Relaxed structures: P63/mcm Ta5N6(0001) on P6/mmm HfB2(10-11)

3 cells of Ta5N6(0001) on 5 of HfB2(10-11), with [01-10] along [10-1-2]; the film is strained by +0.9% and −1.6% in the plane and +0.3% along its normal. The learned potential PET-MAD placed the film on the substrate, for up to three pairs of terminations. DFT then relaxed up to 6 Å on each side of the interface, with the rest of the substrate held and the rest of the film rigid, and the same atoms of each slab alone.

The interface (60 B, 30 Hf, 54 N and 45 Ta atoms), relaxed in r2SCAN+rVV10:
189
Lattice="0 8.8179 0 -7.8319 -4.4089 0 0 0 43.2" pbc="T T F"
B -7.83 -2.134 7.522
B -4.697 -2.134 7.522
B -6.264 2.275 7.522
B -3.131 2.275 7.522
B -1.565 6.684 7.522
Hf -7.831 0.425 7.779
Hf -4.698 0.425 7.779
Hf -1.565 0.425 7.779
Hf -6.265 4.834 7.779
Hf -3.132 4.834 7.779
B -6.264 -1.507 8.002
B -3.131 -1.507 8.002
B -7.83 2.902 8.002
B -4.697 2.902 8.002
B -1.565 2.902 8.002
B -6.266 -0.364 9.532
B -3.133 -0.364 9.532
B -4.699 4.045 9.532
B -1.566 4.045 9.532
B 0 8.454 9.532
Hf -4.7 -2.281 9.918
Hf -6.266 2.128 9.918
Hf -3.133 2.128 9.918
Hf -0.001 2.128 9.918
Hf -1.567 6.537 9.918
B -4.7 0.213 10.217
B -1.567 0.213 10.217
B -6.266 4.622 10.217
B -3.134 4.622 10.217
B -0.001 4.622 10.217
B -6.265 -3.082 11.668
B -4.699 1.327 11.668
B -1.566 1.327 11.668
B -3.132 5.736 11.668
B 0 5.736 11.668
Hf -6.266 -0.593 12.019
Hf -3.133 -0.593 12.019
Hf -4.699 3.816 12.019
Hf -1.566 3.816 12.019
Hf 0 8.225 12.019
B -4.699 -2.526 12.367
B -6.266 1.883 12.367
B -3.133 1.883 12.367
B 0 1.883 12.367
B -1.566 6.292 12.367
B -4.699 -1.413 13.793
B -6.266 2.996 13.793
B -3.133 2.996 13.793
B 0 2.996 13.793
B -1.566 7.405 13.793
Hf -6.262 -3.338 14.15
Hf -7.831 1.07 14.157
Hf -4.696 1.071 14.153
Hf -1.566 1.072 14.152
Hf -3.131 5.478 14.15
B -6.263 -0.847 14.496
B -3.13 -0.843 14.5
B -7.827 3.563 14.495
B -4.697 3.563 14.497
B -1.563 3.564 14.5
B -0.003 0.252 15.949
B -6.268 0.258 15.951
B -3.134 0.263 15.961
B -4.698 4.66 15.95
B -1.57 4.664 15.964
Hf -7.826 -1.657 16.281
Hf -4.701 -1.655 16.279
Hf -6.268 2.746 16.283
Hf -3.131 2.754 16.285
Hf -1.566 7.162 16.278
B -6.259 5.229 16.648
B -4.702 0.832 16.662
B -1.559 0.837 16.655
B -3.134 5.244 16.653
B -0.003 5.234 16.66
B -6.261 -2.457 18.095
B -1.533 1.953 18.14
B -3.154 6.362 18.121
B -7.826 1.948 18.158
B -4.723 1.952 18.201
Hf -7.812 -4.343 18.406
Hf -6.269 0.05 18.398
Hf -3.141 0.016 18.399
Hf -4.71 4.448 18.41
Hf -1.567 4.448 18.437
B -3.11 2.566 18.592
B -1.588 6.969 18.61
B -7.792 -1.855 18.713
B -4.708 -1.859 18.692
B -6.292 2.599 18.733
Ta -6.115 -2.218 20.586
Ta -0.746 6.636 20.646
Ta -3.474 2.207 20.709
N -1.661 5.185 21.637
N -6.95 -3.644 21.697
N -4.421 -2.248 21.713
N -6.874 -0.778 21.715
N -1.642 -0.788 21.719
N -4.311 0.74 21.725
N -1.799 2.174 21.715
N -4.301 3.653 21.704
N -6.948 2.166 21.77
Ta -5.154 -0.725 23
Ta -7.791 0.662 23.015
Ta -2.577 0.655 23.02
Ta -5.252 2.21 23.02
Ta -0.044 2.209 22.989
Ta -7.756 3.694 23.025
Ta -2.543 3.71 23.004
Ta -5.202 5.085 22.997
Ta -2.646 6.611 22.961
N -4.338 -2.224 24.349
N -1.724 5.154 24.341
N -6.946 -3.667 24.36
N -6.915 -0.759 24.359
N -1.692 -0.763 24.357
N -4.328 0.73 24.371
N -6.949 2.192 24.378
N -1.736 2.195 24.355
N -4.299 3.662 24.357
Ta -6.054 -2.226 25.527
Ta -3.444 2.181 25.534
Ta -0.841 6.59 25.529
Ta -6.065 0.731 25.578
Ta -0.844 0.739 25.575
Ta -3.456 5.148 25.569
N -7.778 -2.24 26.84
N -5.221 -0.747 26.842
N -7.778 0.75 26.837
N -2.557 0.75 26.837
N -5.168 2.169 26.84
N -2.611 3.662 26.842
N -5.167 5.159 26.837
N -2.557 6.578 26.84
N 0 8.071 26.842
Ta -6.907 -3.723 28.18
Ta -4.291 -2.181 28.179
Ta -6.972 -0.742 28.181
Ta -1.75 -0.742 28.181
Ta -4.296 0.686 28.18
Ta -6.902 2.228 28.179
Ta -1.68 2.228 28.179
Ta -4.361 3.667 28.181
Ta -1.685 5.095 28.18
N -7.777 -2.245 29.522
N -5.221 -0.744 29.519
N -7.778 0.751 29.521
N -2.557 0.751 29.521
N -5.167 2.164 29.522
N -2.611 3.665 29.519
N -5.167 5.161 29.521
N -2.556 6.573 29.522
N 0 8.074 29.519
Ta -6.064 -2.213 30.804
Ta -6.067 0.73 30.817
Ta -0.846 0.73 30.817
Ta -3.454 2.196 30.804
Ta -3.456 5.139 30.817
Ta -0.843 6.604 30.804
N -6.945 -3.658 32.072
N -4.354 -2.221 32.071
N -6.925 -0.759 32.078
N -1.703 -0.759 32.078
N -4.334 0.751 32.072
N -6.965 2.188 32.071
N -1.744 2.188 32.071
N -4.314 3.65 32.078
N -1.723 5.16 32.072
Ta -5.162 -0.707 33.394
Ta -7.8 0.675 33.395
Ta -2.579 0.675 33.395
Ta -5.26 2.21 33.402
Ta -0.038 2.21 33.402
Ta -7.772 3.702 33.394
Ta -2.551 3.703 33.394
Ta -5.19 5.084 33.395
Ta -2.649 6.619 33.402
N -6.903 -0.779 34.75
N -1.682 -0.779 34.75
N -4.292 3.63 34.75
N -6.919 -3.637 34.754
N -4.394 -2.226 34.753
N -4.308 0.772 34.754
N -7.005 2.183 34.753
N -1.783 2.183 34.753
N -1.697 5.181 34.754
Ta -6.067 -2.211 35.669
Ta -3.456 2.198 35.669
Ta -0.845 6.607 35.669

The strained slab of P63/mcm Ta5N6(0001) alone (54 N and 45 Ta atoms), relaxed in r2SCAN+rVV10:
99
Lattice="0 8.8179 0 -7.8319 -4.4089 0 0 0 28" pbc="T T F"
Ta -6.07 -2.216 6.55
Ta -3.459 2.192 6.55
Ta -0.849 6.601 6.55
N -6.934 -3.65 7.468
N -4.384 -2.233 7.468
N -6.909 -0.77 7.47
N -1.687 -0.77 7.47
N -4.324 0.759 7.468
N -6.994 2.176 7.468
N -1.773 2.176 7.468
N -4.298 3.639 7.47
N -1.713 5.168 7.468
Ta -5.155 -0.706 8.81
Ta -7.799 0.661 8.817
Ta -2.578 0.661 8.817
Ta -5.268 2.209 8.808
Ta -0.047 2.209 8.808
Ta -7.766 3.703 8.81
Ta -2.545 3.703 8.81
Ta -5.189 5.07 8.817
Ta -2.657 6.618 8.808
N -4.357 -2.22 10.143
N -6.968 2.189 10.143
N -1.747 2.189 10.143
N -6.947 -3.652 10.154
N -6.895 -0.758 10.151
N -1.674 -0.758 10.151
N -4.336 0.757 10.154
N -4.285 3.651 10.151
N -1.725 5.166 10.154
Ta -6.049 -2.226 11.377
Ta -6.073 0.752 11.415
Ta -0.851 0.752 11.415
Ta -3.438 2.183 11.377
Ta -3.462 5.16 11.415
Ta -0.827 6.592 11.377
N -7.784 -2.24 12.66
N -5.227 -0.746 12.662
N -7.783 0.75 12.658
N -2.562 0.75 12.658
N -5.173 2.169 12.66
N -2.616 3.663 12.662
N -5.173 5.159 12.658
N -2.562 6.578 12.66
N -0.005 8.072 12.662
Ta -6.912 -3.723 14
Ta -4.296 -2.18 13.999
Ta -6.977 -0.742 14.001
Ta -1.756 -0.742 14.001
Ta -4.301 0.686 14
Ta -6.907 2.229 13.999
Ta -1.686 2.229 13.999
Ta -4.366 3.667 14.001
Ta -1.691 5.095 14
N -7.783 -2.244 15.342
N -5.227 -0.744 15.339
N -7.783 0.752 15.341
N -2.562 0.752 15.341
N -5.172 2.165 15.342
N -2.616 3.665 15.339
N -5.173 5.161 15.341
N -2.562 6.574 15.342
N -0.005 8.074 15.339
Ta -6.07 -2.213 16.624
Ta -6.072 0.73 16.637
Ta -0.851 0.73 16.637
Ta -3.459 2.196 16.624
Ta -3.462 5.139 16.637
Ta -0.848 6.605 16.624
N -6.95 -3.658 17.892
N -4.36 -2.221 17.891
N -6.93 -0.759 17.898
N -1.709 -0.759 17.898
N -4.339 0.751 17.892
N -6.97 2.188 17.891
N -1.749 2.188 17.891
N -4.319 3.65 17.898
N -1.729 5.16 17.892
Ta -5.167 -0.706 19.214
Ta -7.806 0.675 19.215
Ta -2.585 0.675 19.215
Ta -5.265 2.211 19.222
Ta -0.044 2.211 19.222
Ta -7.778 3.703 19.214
Ta -2.556 3.703 19.214
Ta -5.195 5.085 19.215
Ta -2.655 6.619 19.222
N -6.924 -3.637 20.574
N -4.399 -2.226 20.573
N -6.909 -0.779 20.57
N -1.687 -0.779 20.57
N -4.313 0.772 20.574
N -7.01 2.183 20.573
N -1.789 2.183 20.573
N -4.298 3.63 20.57
N -1.703 5.181 20.574
Ta -6.072 -2.211 21.489
Ta -3.462 2.198 21.489
Ta -0.851 6.607 21.489
